Relaxed surfaces of Zn5Ni8Al2Cd2 (I4/mmm)

Miller indices refer to the conventional cell with roughly a = 2.9 Å, c = 51.9 Å. A slab's termination, or an adsorbate's site, needn't be the most stable one. Unless it was free, the lattice is the bulk crystal's, which may come from another functional.

A (001) slab (2 Al, 2 Cd, 8 Ni and 5 Zn atoms), relaxed in r2SCAN:
17
Lattice="2.9007 0 0 0 2.9007 0 0 0 37.2289" pbc="T T F"
Cd 0 0 7.148
Ni 1.45 1.45 8.942
Al 0 0 10.29
Ni 1.45 1.45 11.679
Zn 0 0 13.09
Ni 1.45 1.45 14.473
Zn 0 0 15.851
Ni 1.45 1.45 17.235
Zn 0 0 18.614
Ni 1.45 1.45 19.994
Zn 0 0 21.377
Ni 1.45 1.45 22.756
Zn 0 0 24.139
Ni 1.45 1.45 25.55
Al 0 0 26.939
Ni 1.45 1.45 28.287
Cd 0 0 30.081

A (114) slab (12 Al, 12 Cd, 48 Ni and 30 Zn atoms), relaxed in r2SCAN:
102
Lattice="4.1022 0 0 2.0511 25.6104 0 0 0 28.1629" pbc="T T F"
Cd 2.051 13.472 7.131
Ni 4.102 14.949 7.788
Al 2.051 16.271 7.765
Zn 2.051 18.921 8.076
Ni 4.102 17.499 8.202
Zn 2.051 21.576 8.424
Ni 4.102 20.187 8.601
Zn 2.051 24.273 8.802
Ni 4.102 22.869 8.969
Zn 4.102 1.371 9.228
Cd 4.102 12.638 9.18
Ni 4.102 25.57 9.357
Ni 2.051 14.515 9.641
Zn 4.102 4.057 9.697
Ni 2.051 2.656 9.784
Al 4.102 15.815 9.935
Ni 2.051 17.193 10.053
Ni 2.051 5.391 10.207
Al 4.102 6.761 10.178
Cd 4.102 9.813 10.322
Zn 4.102 18.555 10.364
Ni 2.051 19.921 10.355
Ni 2.051 7.968 10.584
Ni 2.051 22.617 10.699
Zn 4.102 21.245 10.755
Zn 4.102 23.926 11.13
Ni 2.051 25.303 11.092
Cd 2.051 12.272 11.223
Zn 2.051 0.998 11.525
Ni 4.102 2.389 11.547
Ni 4.102 14.093 11.631
Al 2.051 15.446 11.849
Zn 2.051 3.713 11.933
Ni 4.102 5.126 12.065
Ni 4.102 16.837 12.131
Zn 2.051 18.259 12.238
Al 2.051 6.487 12.364
Ni 4.102 7.833 12.443
Cd 2.051 9.652 12.633
Ni 4.102 19.594 12.573
Zn 2.051 20.962 12.582
Ni 4.102 22.28 12.979
Zn 2.051 23.645 12.951
Zn 4.102 0.715 13.358
Cd 4.102 11.992 13.397
Ni 4.102 24.953 13.361
Ni 2.051 13.774 13.611
Ni 2.051 2.037 13.731
Zn 4.102 3.42 13.813
Al 4.102 15.098 13.872
Ni 2.051 16.532 14.032
Ni 2.051 4.808 14.131
Al 4.102 6.241 14.291
Zn 4.102 17.92 14.35
Ni 2.051 19.303 14.432
Ni 2.051 7.565 14.552
Cd 4.102 9.348 14.766
Zn 4.102 20.625 14.805
Ni 2.051 21.997 14.801
Zn 4.102 23.305 15.211
Ni 2.051 24.67 15.184
Cd 2.051 11.688 15.529
Zn 2.051 0.377 15.581
Ni 4.102 1.745 15.59
Ni 4.102 13.507 15.72
Al 2.051 14.852 15.799
Zn 2.051 3.08 15.925
Ni 4.102 4.503 16.031
Ni 4.102 16.214 16.098
Zn 2.051 17.626 16.23
Al 2.051 5.893 16.314
Ni 4.102 7.246 16.532
Ni 4.102 18.95 16.616
Zn 2.051 20.341 16.638
Cd 2.051 9.068 16.94
Zn 2.051 23.024 17.032
Ni 4.102 21.647 17.071
Zn 4.102 0.095 17.408
Ni 4.102 24.332 17.464
Ni 2.051 13.372 17.579
Ni 2.051 1.418 17.807
Zn 4.102 2.784 17.799
Cd 4.102 11.526 17.841
Al 4.102 14.578 17.985
Ni 2.051 15.948 17.956
Ni 2.051 4.146 18.109
Al 4.102 5.524 18.228
Ni 2.051 18.684 18.379
Ni 2.051 6.825 18.522
Zn 4.102 17.283 18.466
Ni 2.051 21.379 18.806
Zn 4.102 19.968 18.935
Cd 4.102 8.702 18.983
Ni 2.051 24.081 19.194
Zn 4.102 22.677 19.361
Ni 4.102 1.152 19.562
Zn 4.102 25.374 19.739
Ni 4.102 3.84 19.961
Zn 2.051 2.418 20.087
Al 2.051 5.068 20.398
Ni 4.102 6.391 20.375
Cd 2.051 7.867 21.032

A (110) slab (10 Al, 10 Cd, 40 Ni and 25 Zn atoms), relaxed in r2SCAN:
85
Lattice="4.1022 0 0 -2.0511 25.2797 0 0 0 22.5844" pbc="T T F"
Zn 0 0 7.034
Zn 0 2.73 7.042
Cd 0 11.28 7.003
Cd 2.051 14 7.003
Zn 2.051 22.55 7.042
Zn 0 5.456 7.073
Zn 2.051 19.824 7.073
Al 0 8.215 7.15
Al 2.051 17.065 7.15
Ni 2.051 1.367 7.321
Ni 2.051 4.096 7.331
Ni 2.051 6.868 7.341
Ni 0 18.412 7.341
Ni 0 21.184 7.331
Ni 0 23.913 7.321
Ni 2.051 9.499 7.359
Ni 0 15.78 7.359
Ni 0 1.362 9.181
Ni 0 4.088 9.194
Cd 2.051 11.444 9.165
Cd 0 13.836 9.165
Ni 2.051 21.192 9.194
Ni 2.051 23.918 9.181
Zn 2.051 0 9.281
Zn 2.051 2.726 9.287
Zn 2.051 5.458 9.284
Ni 0 6.848 9.265
Al 2.051 8.246 9.303
Ni 0 9.582 9.261
Ni 2.051 15.698 9.261
Al 0 17.033 9.303
Ni 2.051 18.432 9.265
Zn 0 19.822 9.284
Zn 0 22.554 9.287
Zn 0 0 11.292
Ni 2.051 1.36 11.292
Zn 0 2.717 11.292
Ni 2.051 4.089 11.292
Zn 0 5.431 11.292
Ni 2.051 6.856 11.292
Al 0 8.267 11.292
Ni 2.051 9.619 11.292
Cd 0 11.437 11.292
Cd 2.051 13.843 11.292
Ni 0 15.661 11.292
Al 2.051 17.013 11.292
Ni 0 18.424 11.292
Zn 2.051 19.848 11.292
Ni 0 21.191 11.292
Zn 2.051 22.562 11.292
Ni 0 23.92 11.292
Zn 2.051 0 13.304
Zn 2.051 2.726 13.297
Zn 2.051 5.458 13.3
Ni 0 6.848 13.32
Al 2.051 8.246 13.282
Ni 0 9.582 13.323
Ni 2.051 15.698 13.323
Al 0 17.033 13.282
Ni 2.051 18.432 13.32
Zn 0 19.822 13.3
Zn 0 22.554 13.297
Ni 0 1.362 13.404
Ni 0 4.088 13.391
Cd 2.051 11.444 13.419
Cd 0 13.836 13.419
Ni 2.051 21.192 13.391
Ni 2.051 23.918 13.404
Ni 2.051 6.868 15.243
Ni 2.051 9.499 15.225
Ni 0 15.78 15.225
Ni 0 18.412 15.243
Ni 2.051 1.367 15.263
Ni 2.051 4.096 15.253
Ni 0 21.184 15.253
Ni 0 23.913 15.263
Al 0 8.215 15.434
Al 2.051 17.065 15.434
Zn 0 2.73 15.543
Zn 0 5.456 15.512
Zn 2.051 19.824 15.512
Zn 2.051 22.55 15.543
Zn 0 0 15.55
Cd 0 11.28 15.581
Cd 2.051 14 15.581

A (1 0 13) slab (10 Al, 10 Cd, 40 Ni and 25 Zn atoms), relaxed in r2SCAN:
85
Lattice="2.9007 0 0 -1.4503 31.5365 0 0 0 25.7233" pbc="T T F"
Zn 1.45 23.185 7.368
Zn 0 1.969 7.528
Ni 1.45 3.942 7.571
Cd 0 12.343 7.615
Al 1.45 19.364 7.831
Ni 0 21.303 7.8
Ni 1.45 0.066 8.082
Cd 1.45 15.229 8.055
Zn 1.45 29.607 8.084
Ni 1.45 10.137 8.324
Ni 0 17.475 8.334
Al 0 8.212 8.461
Ni 0 27.719 8.711
Zn 1.45 25.739 8.756
Ni 1.45 6.285 8.89
Ni 0 23.782 9.242
Zn 0 4.366 9.376
Ni 1.45 2.362 9.569
Zn 1.45 21.764 9.688
Ni 0 19.736 9.89
Zn 0 0.403 9.967
Ni 0 29.945 10.146
Al 1.45 17.778 10.205
Ni 1.45 8.562 10.449
Cd 0 10.946 10.361
Ni 0 15.832 10.506
Cd 1.45 13.588 10.615
Zn 1.45 27.987 10.603
Al 0 6.643 10.849
Ni 0 25.998 10.84
Zn 1.45 24.046 11.216
Ni 1.45 4.682 11.348
Zn 0 2.685 11.555
Ni 0 22.075 11.627
Ni 1.45 0.724 11.907
Zn 1.45 20.085 11.866
Zn 1.45 30.264 12.131
Ni 0 18.084 12.159
Al 1.45 16.095 12.447
Ni 0 28.304 12.546
Cd 0 9.211 12.679
Ni 1.45 6.932 12.802
Ni 0 14.199 12.922
Zn 1.45 26.334 12.862
Cd 1.45 11.92 13.045
Ni 0 24.364 13.177
Al 0 5.036 13.276
Ni 1.45 3.047 13.564
Zn 1.45 22.404 13.592
Ni 0 20.408 13.817
Zn 0 1.047 13.857
Ni 0 30.593 14.096
Zn 1.45 18.447 14.168
Ni 0 16.449 14.376
Zn 1.45 28.622 14.507
Al 1.45 14.488 14.874
Ni 0 26.669 14.884
Cd 0 7.543 15.108
Zn 1.45 24.681 15.12
Ni 1.45 5.299 15.217
Ni 0 12.569 15.274
Cd 1.45 10.185 15.362
Al 0 3.353 15.519
Ni 0 22.722 15.577
Ni 1.45 1.395 15.833
Zn 1.45 20.728 15.757
Zn 1.45 30.904 16.036
Ni 0 18.77 16.154
Zn 1.45 16.765 16.347
Ni 0 28.886 16.481
Ni 0 14.846 16.834
Ni 0 24.949 17.012
Zn 1.45 26.929 16.968
Al 1.45 12.919 17.262
Ni 1.45 3.656 17.389
Ni 0 10.995 17.399
Ni 0 21.066 17.641
Zn 1.45 23.061 17.639
Cd 0 5.902 17.668
Al 0 1.767 17.892
Ni 0 31.365 17.923
Cd 1.45 8.789 18.108
Ni 0 17.189 18.152
Zn 1.45 19.162 18.195
Zn 1.45 29.483 18.355

A (112) slab (10 Al, 10 Cd, 40 Ni and 25 Zn atoms), relaxed in r2SCAN:
85
Lattice="4.1022 0 0 0 25.3628 0 0 0 24.4053" pbc="T T F"
Cd 0 13.942 7.182
Al 0 16.87 7.5
Ni 2.051 15.578 7.619
Zn 0 19.588 7.617
Ni 2.051 18.164 7.799
Zn 0 22.283 7.771
Zn 0 24.997 7.948
Ni 2.051 20.907 7.977
Zn 0 2.356 8.144
Ni 2.051 23.617 8.147
Ni 2.051 0.975 8.329
Zn 0 5.069 8.374
Ni 2.051 3.694 8.533
Al 0 7.816 8.645
Cd 0 10.861 8.647
Ni 2.051 6.463 8.744
Ni 2.051 9.069 8.938
Cd 2.051 13.37 9.179
Ni 0 15.306 9.537
Al 2.051 16.636 9.661
Ni 0 18.026 9.718
Zn 2.051 19.414 9.837
Ni 0 20.78 9.834
Zn 2.051 22.13 10.022
Ni 0 23.493 10
Ni 0 0.839 10.182
Zn 2.051 24.841 10.194
Zn 2.051 2.189 10.386
Ni 0 3.557 10.386
Zn 2.051 4.917 10.575
Ni 0 6.313 10.654
Al 2.051 7.711 10.804
Ni 0 9.047 10.843
Cd 2.051 10.899 10.88
Cd 0 13.291 11.373
Ni 2.051 15.081 11.502
Al 0 16.456 11.641
Ni 2.051 17.871 11.733
Zn 0 19.291 11.836
Ni 2.051 20.632 11.929
Zn 0 21.997 12.021
Ni 2.051 23.349 12.112
Zn 0 24.699 12.203
Ni 2.051 0.687 12.293
Zn 0 2.039 12.384
Ni 2.051 3.404 12.476
Zn 0 4.744 12.569
Ni 2.051 6.165 12.672
Al 0 7.579 12.764
Ni 2.051 8.955 12.904
Cd 0 10.745 13.033
Cd 2.051 13.137 13.525
Ni 0 14.989 13.562
Al 2.051 16.325 13.601
Ni 0 17.723 13.751
Zn 2.051 19.119 13.831
Ni 0 20.479 14.019
Zn 2.051 21.847 14.019
Ni 0 23.196 14.223
Zn 2.051 24.558 14.211
Ni 0 0.543 14.405
Zn 2.051 1.906 14.383
Ni 0 3.256 14.572
Zn 2.051 4.621 14.568
Ni 0 6.01 14.687
Al 2.051 7.4 14.744
Ni 0 8.73 14.868
Cd 2.051 10.666 15.227
Ni 2.051 14.966 15.468
Ni 2.051 17.573 15.661
Cd 0 13.175 15.758
Al 0 16.219 15.76
Ni 2.051 20.342 15.872
Zn 0 18.967 16.031
Ni 2.051 23.061 16.076
Ni 2.051 0.419 16.258
Zn 0 21.68 16.261
Ni 2.051 3.129 16.428
Zn 0 24.402 16.457
Zn 0 1.752 16.634
Ni 2.051 5.871 16.606
Zn 0 4.448 16.788
Ni 2.051 8.458 16.786
Al 0 7.166 16.905
Cd 0 10.094 17.223

A (116) slab (12 Al, 12 Cd, 48 Ni and 30 Zn atoms), relaxed in r2SCAN with the first 60 atoms held:
102
Lattice="4.1022 0 0 0 26.0178 0 0 0 29.7483" pbc="T T F"
Ni 2.051 3.791 11.523
Ni 2.051 12.804 11.606
Ni 0 21.286 11.56
Al 0 5.147 11.853
Al 0 14.08 11.916
Zn 2.051 22.622 11.885
Ni 2.051 6.423 12.164
Ni 2.051 15.436 12.247
Ni 0 23.958 12.21
Zn 2.051 25.295 12.535
Cd 0 8.19 12.594
Zn 0 16.795 12.577
Ni 0 0.613 12.861
Ni 2.051 18.129 12.902
Zn 2.051 1.947 13.185
Cd 2.051 10.552 13.169
Zn 0 19.464 13.227
Ni 0 3.306 13.516
Ni 0 12.319 13.599
Ni 2.051 20.801 13.553
Al 2.051 4.662 13.846
Al 2.051 13.595 13.909
Zn 0 22.137 13.878
Ni 0 5.938 14.157
Ni 0 14.951 14.239
Ni 2.051 23.473 14.203
Zn 0 24.81 14.528
Cd 2.051 7.705 14.587
Zn 2.051 16.31 14.57
Ni 2.051 0.128 14.853
Ni 0 17.644 14.895
Zn 0 1.462 15.178
Cd 0 10.067 15.162
Zn 2.051 18.979 15.22
Ni 2.051 2.821 15.509
Ni 0 20.316 15.545
Ni 2.051 11.834 15.592
Al 0 4.177 15.839
Al 0 13.11 15.902
Zn 2.051 21.652 15.871
Ni 2.051 5.453 16.149
Ni 2.051 14.465 16.232
Ni 0 22.988 16.196
Zn 2.051 24.325 16.521
Cd 0 7.22 16.58
Zn 0 15.825 16.563
Ni 0 25.661 16.846
Ni 2.051 17.158 16.888
Zn 2.051 0.976 17.171
Cd 2.051 9.581 17.155
Zn 0 18.494 17.213
Ni 0 2.336 17.502
Ni 2.051 19.831 17.538
Ni 0 11.349 17.585
Al 2.051 3.692 17.832
Al 2.051 12.624 17.895
Zn 0 21.167 17.864
Ni 0 4.967 18.142
Ni 0 13.98 18.225
Ni 2.051 22.503 18.189
Cd 0 12.605 6.978
Ni 2.051 14.013 7.746
Al 0 15.311 7.884
Ni 2.051 16.477 8.415
Zn 0 17.903 8.487
Cd 2.051 11.719 9.083
Ni 2.051 19.109 9.075
Zn 0 20.498 9.128
Ni 0 13.363 9.624
Ni 2.051 21.739 9.689
Zn 0 23.137 9.787
Al 2.051 14.642 9.988
Ni 0 15.968 10.271
Ni 2.051 24.423 10.323
Zn 0 25.808 10.437
Zn 2.051 17.307 10.649
Ni 0 18.647 10.892
Ni 2.051 1.075 10.971
Zn 0 2.448 11.079
Cd 0 11.02 11.118
Zn 2.051 19.956 11.294
Zn 0 23.833 18.455
Cd 2.051 6.751 18.63
Zn 2.051 15.324 18.669
Ni 0 16.697 18.777
Ni 2.051 25.142 18.857
Zn 0 0.464 19.099
Zn 2.051 17.981 19.312
Ni 0 19.367 19.425
Ni 2.051 1.804 19.477
Al 0 3.129 19.76
Zn 2.051 20.652 19.962
Ni 2.051 4.408 20.124
Ni 0 22.05 20.059
Zn 2.051 23.292 20.621
Cd 0 6.052 20.665
Ni 0 24.68 20.673
Ni 0 1.294 21.333
Zn 2.051 25.886 21.262
Al 2.051 2.461 21.865
Ni 0 3.758 22.002
Cd 2.051 5.166 22.771

A (1 0 11) slab (10 Al, 10 Cd, 40 Ni and 25 Zn atoms), relaxed in r2SCAN with the first 31 atoms held:
85
Lattice="2.9007 0 0 -1.4503 29.8929 0 0 0 26.7159" pbc="T T F"
Zn 0 0.005 11.386
Al 1.45 13.592 11.385
Ni 0 21.764 11.398
Ni 0 11.707 11.911
Zn 1.45 19.826 11.89
Ni 0 27.963 11.88
Cd 0 6.565 12.096
Cd 1.45 9.395 12.167
Ni 1.45 4.253 12.352
Ni 0 17.89 12.383
Zn 1.45 26.027 12.373
Al 0 2.369 12.878
Zn 1.45 15.955 12.877
Ni 0 24.089 12.865
Ni 1.45 0.415 13.359
Ni 0 13.998 13.357
Zn 1.45 22.152 13.358
Al 1.45 12.043 13.838
Zn 1.45 28.35 13.839
Ni 0 20.216 13.851
Zn 1.45 18.278 14.343
Ni 0 26.415 14.333
Ni 0 10.159 14.364
Cd 0 5.017 14.549
Cd 1.45 7.847 14.62
Ni 1.45 2.705 14.805
Ni 0 16.342 14.836
Zn 1.45 24.479 14.826
Al 0 0.821 15.331
Zn 1.45 14.407 15.33
Ni 0 22.541 15.318
Cd 0 8.127 5.981
Zn 1.45 28.809 7.583
Ni 0 20.791 7.74
Ni 1.45 7.031 7.778
Zn 1.45 18.839 7.885
Al 0 5.16 7.958
Ni 0 26.986 8.16
Zn 1.45 25.035 8.308
Ni 1.45 3.377 8.625
Ni 0 16.991 8.608
Zn 0 1.443 8.806
Al 1.45 15.063 8.868
Ni 0 23.198 8.958
Ni 0 29.471 9.441
Cd 1.45 11.024 9.507
Ni 0 13.236 9.529
Zn 1.45 21.334 9.501
Cd 0 8.315 9.581
Ni 1.45 5.824 9.923
Ni 0 19.377 9.909
Zn 1.45 27.516 10
Ni 0 25.571 10.368
Al 0 3.907 10.461
Zn 1.45 17.467 10.47
Ni 1.45 1.937 10.905
Ni 0 15.509 10.919
Zn 1.45 23.675 10.891
Ni 0 12.475 15.811
Zn 1.45 20.63 15.825
Ni 0 28.796 15.797
Zn 1.45 26.838 16.246
Al 1.45 10.505 16.255
Ni 0 18.734 16.348
Zn 1.45 16.789 16.716
Ni 0 8.588 16.793
Ni 0 24.928 16.807
Cd 1.45 6.097 17.135
Ni 1.45 1.176 17.187
Cd 0 3.389 17.209
Zn 1.45 22.971 17.215
Ni 0 14.834 17.275
Ni 0 21.107 17.758
Al 1.45 29.242 17.848
Zn 1.45 12.969 17.91
Ni 0 11.035 18.091
Ni 0 27.314 18.108
Zn 1.45 19.27 18.408
Ni 0 17.319 18.556
Al 1.45 9.252 18.757
Zn 1.45 25.466 18.831
Ni 0 7.381 18.938
Ni 0 23.514 18.976
Zn 1.45 15.496 19.133
Cd 1.45 6.285 20.735

A (1 0 13) slab (10 Al, 10 Cd, 40 Ni and 25 Zn atoms), relaxed in r2SCAN:
85
Lattice="2.9007 0 0 -1.4503 31.5365 0 0 0 27.0596" pbc="T T F"
Ni 1.45 6.153 7.63
Zn 0 4.176 7.679
Cd 0 10.68 8.195
Zn 0 0.291 8.286
Ni 1.45 2.289 8.253
Al 1.45 17.543 8.459
Cd 1.45 13.496 8.584
Ni 1.45 8.444 8.731
Ni 0 15.723 8.897
Ni 0 29.945 8.944
Zn 1.45 27.961 8.973
Al 0 6.626 9.422
Zn 1.45 24.056 9.434
Ni 0 26.047 9.5
Ni 1.45 4.614 9.739
Zn 1.45 20.132 9.86
Ni 0 22.123 9.913
Zn 0 2.634 10.131
Ni 1.45 0.653 10.345
Ni 0 18.135 10.299
Al 1.45 16.109 10.782
Zn 1.45 30.249 10.838
Cd 0 9.174 10.898
Ni 0 14.152 11.04
Cd 1.45 11.873 11.126
Ni 0 28.274 11.056
Ni 1.45 6.846 11.358
Zn 1.45 26.313 11.391
Ni 0 24.316 11.515
Al 0 4.935 11.717
Zn 1.45 22.33 11.801
Ni 0 20.32 11.949
Ni 1.45 2.985 12.082
Zn 0 0.977 12.336
Zn 1.45 18.361 12.311
Ni 0 16.36 12.734
Ni 0 30.565 12.786
Al 1.45 14.384 13.003
Zn 1.45 28.586 13.076
Ni 0 26.601 13.328
Ni 0 12.473 13.389
Cd 0 7.505 13.516
Cd 1.45 10.158 13.543
Zn 1.45 24.6 13.53
Ni 1.45 5.19 13.67
Ni 0 22.599 13.731
Zn 1.45 20.614 13.984
Al 0 3.279 14.056
Ni 1.45 1.302 14.326
Ni 0 18.635 14.274
Zn 1.45 16.686 14.723
Zn 1.45 30.839 14.749
Ni 0 14.678 14.978
Ni 0 28.88 15.111
Al 1.45 12.728 15.343
Zn 1.45 26.869 15.259
Ni 0 24.883 15.545
Ni 0 10.817 15.701
Zn 1.45 22.886 15.669
Cd 0 5.79 15.934
Ni 1.45 3.511 16.02
Ni 0 20.925 16.003
Cd 1.45 8.489 16.161
Zn 1.45 18.951 16.222
Al 0 1.554 16.277
Ni 0 17.01 16.715
Ni 0 31.065 16.761
Zn 1.45 15.029 16.928
Ni 0 27.077 17.146
Zn 1.45 29.068 17.2
Ni 0 13.049 17.321
Al 1.45 11.037 17.637
Ni 0 23.153 17.56
Zn 1.45 25.144 17.625
Ni 0 19.254 18.116
Zn 1.45 21.238 18.086
Ni 1.45 1.94 18.163
Ni 0 9.219 18.328
Cd 0 4.167 18.475
Al 0 0.12 18.601
Ni 0 15.374 18.807
Zn 1.45 17.372 18.773
Cd 1.45 6.983 18.865
Ni 0 11.51 19.43
Zn 1.45 13.487 19.38

A (109) slab (8 Al, 8 Cd, 32 Ni and 20 Zn atoms), relaxed in r2SCAN:
68
Lattice="2.9007 0 0 -1.4503 28.4508 0 0 0 24.8124" pbc="T T F"
Al 0 7.064 7.301
Zn 1.45 23.02 7.417
Ni 1.45 5.35 8.058
Cd 0 10.173 8.221
Ni 0 21.267 8.176
Ni 0 27.684 8.193
Cd 1.45 12.892 8.263
Ni 0 15.137 8.288
Zn 0 3.395 8.375
Zn 1.45 25.746 8.448
Zn 1.45 19.322 8.471
Ni 1.45 7.988 8.956
Ni 1.45 1.593 9.124
Ni 0 23.887 9.181
Ni 0 17.496 9.254
Al 0 6.141 9.844
Al 1.45 15.696 10.026
Zn 1.45 21.975 9.965
Zn 1.45 28.255 9.96
Ni 1.45 4.182 10.384
Ni 0 20.029 10.453
Ni 0 26.309 10.451
Ni 0 13.815 10.589
Zn 0 2.24 10.981
Cd 1.45 11.563 10.995
Cd 0 8.901 11.092
Zn 1.45 18.145 11.108
Zn 1.45 24.431 11.098
Ni 1.45 6.626 11.713
Ni 1.45 0.39 11.844
Ni 0 22.558 11.832
Ni 0 16.259 11.943
Al 0 4.78 12.318
Zn 1.45 20.649 12.409
Zn 1.45 26.937 12.403
Al 1.45 14.355 12.495
Ni 1.45 2.876 12.869
Ni 0 18.745 12.969
Ni 0 25.028 12.98
Ni 0 12.509 13.099
Zn 0 0.99 13.704
Cd 1.45 10.234 13.72
Zn 1.45 23.155 13.715
Cd 0 7.572 13.817
Zn 1.45 16.895 13.831
Ni 1.45 5.32 14.223
Ni 0 14.953 14.429
Ni 0 21.277 14.361
Ni 0 27.556 14.359
Al 0 3.439 14.786
Zn 1.45 25.611 14.848
Zn 1.45 19.33 14.853
Al 1.45 12.994 14.969
Ni 1.45 1.639 15.558
Ni 0 23.699 15.632
Ni 0 17.542 15.688
Ni 0 11.147 15.857
Zn 1.45 28.264 16.342
Zn 1.45 15.74 16.438
Zn 1.45 21.839 16.364
Ni 1.45 3.999 16.524
Cd 0 6.243 16.55
Cd 1.45 8.962 16.591
Ni 0 19.902 16.619
Ni 0 26.319 16.636
Ni 0 13.785 16.755
Zn 1.45 24.566 17.395
Al 1.45 12.071 17.512

A (107) slab (8 Al, 8 Cd, 32 Ni and 20 Zn atoms), relaxed in r2SCAN:
68
Lattice="2.9007 0 0 -1.4503 27.2421 0 0 0 24.9042" pbc="T T F"
Cd 0 5.881 7.047
Ni 0 13.783 7.53
Zn 1.45 17.93 7.494
Ni 0 22.573 7.739
Zn 1.45 26.751 7.83
Al 1.45 11.951 8.085
Zn 1.45 20.666 8.169
Ni 1.45 4.08 8.264
Ni 0 16.233 8.339
Ni 0 25.001 8.562
Al 0 2.266 8.752
Ni 0 10.26 9.042
Ni 0 18.924 9.172
Cd 1.45 8.068 9.258
Zn 1.45 14.536 9.263
Zn 1.45 23.27 9.454
Ni 1.45 0.47 9.563
Ni 0 12.68 10.017
Cd 0 5.364 10.071
Zn 1.45 17.1 10.142
Ni 0 21.383 10.109
Zn 1.45 25.828 10.382
Ni 1.45 3.021 10.61
Al 1.45 10.886 10.845
Ni 0 15.319 11.089
Zn 1.45 19.63 11.065
Ni 0 24.029 11.262
Al 0 1.243 11.434
Ni 0 9.113 11.625
Zn 1.45 13.473 11.839
Ni 0 17.858 11.99
Zn 1.45 22.17 11.976
Cd 1.45 6.944 12.195
Ni 0 26.638 12.205
Cd 0 4.083 12.71
Ni 0 11.632 12.699
Zn 1.45 16.099 12.928
Ni 0 20.411 12.914
Zn 1.45 24.797 13.066
Ni 1.45 1.914 13.28
Al 1.45 9.784 13.47
Ni 0 14.24 13.642
Zn 1.45 18.639 13.839
Ni 0 22.95 13.815
Al 0 0.142 14.06
Ni 0 8.006 14.294
Zn 1.45 12.442 14.522
Cd 1.45 5.663 14.834
Ni 0 16.887 14.796
Zn 1.45 21.169 14.763
Ni 0 25.59 14.887
Ni 0 10.557 15.341
Zn 1.45 14.999 15.45
Cd 0 2.959 15.646
Zn 1.45 23.733 15.641
Ni 0 19.345 15.732
Ni 1.45 0.767 15.862
Al 1.45 8.761 16.153
Ni 0 13.268 16.342
Ni 0 6.947 16.64
Ni 0 22.036 16.565
Zn 1.45 17.603 16.735
Al 1.45 26.319 16.819
Zn 1.45 11.519 17.074
Ni 0 15.697 17.166
Zn 1.45 20.339 17.41
Ni 0 24.486 17.374
Cd 1.45 5.146 17.857

A (105) slab (8 Al, 8 Cd, 32 Ni and 20 Zn atoms), relaxed in r2SCAN:
68
Lattice="2.9007 0 0 -1.4503 26.2993 0 0 0 25.289" pbc="T T F"
Zn 0 5.004 7.148
Ni 1.45 0.849 7.6
Ni 0 15.787 7.697
Al 0 7.822 7.782
Zn 1.45 22.501 7.889
Ni 1.45 3.391 8.143
Cd 1.45 13.588 8.104
Cd 0 10.935 8.292
Ni 0 18.356 8.296
Zn 1.45 25.303 8.256
Ni 1.45 6.17 8.759
Ni 0 20.897 8.905
Zn 0 1.764 9.206
Ni 1.45 8.863 9.335
Al 1.45 16.713 9.262
Ni 0 23.68 9.446
Zn 0 4.443 9.845
Zn 1.45 19.295 9.979
Ni 0 26.263 10.086
Ni 0 14.947 10.17
Al 0 7.227 10.517
Zn 1.45 21.967 10.597
Ni 1.45 2.739 10.898
Cd 1.45 12.844 11.101
Ni 0 17.556 11.051
Zn 1.45 24.627 11.224
Cd 0 10.217 11.251
Ni 1.45 5.503 11.556
Ni 0 20.295 11.721
Zn 0 0.984 11.844
Al 1.45 15.797 11.966
Ni 1.45 8.126 12.261
Ni 0 22.965 12.329
Zn 0 3.739 12.566
Zn 1.45 18.561 12.723
Ni 0 14.175 13.028
Ni 0 25.634 12.96
Al 0 6.503 13.323
Zn 1.45 21.316 13.445
Ni 1.45 2.005 13.568
Ni 0 16.797 13.733
Cd 1.45 12.083 14.038
Zn 1.45 23.972 14.065
Ni 1.45 4.745 14.238
Cd 0 9.456 14.187
Ni 0 19.561 14.391
Zn 0 0.333 14.692
Al 1.45 15.073 14.772
Ni 1.45 7.353 15.119
Ni 0 22.336 15.203
Zn 0 3.005 15.31
Zn 1.45 17.857 15.444
Ni 0 24.919 15.843
Al 0 5.587 16.027
Ni 0 13.437 15.954
Zn 1.45 20.536 16.083
Ni 1.45 1.404 16.384
Ni 0 16.13 16.53
Ni 1.45 3.945 16.993
Cd 1.45 11.365 16.997
Zn 1.45 23.297 17.033
Ni 0 18.91 17.146
Cd 0 8.712 17.185
Zn 1.45 26.099 17.4
Al 1.45 14.478 17.507
Ni 1.45 6.513 17.592
Ni 0 21.451 17.689
Zn 1.45 17.296 18.141
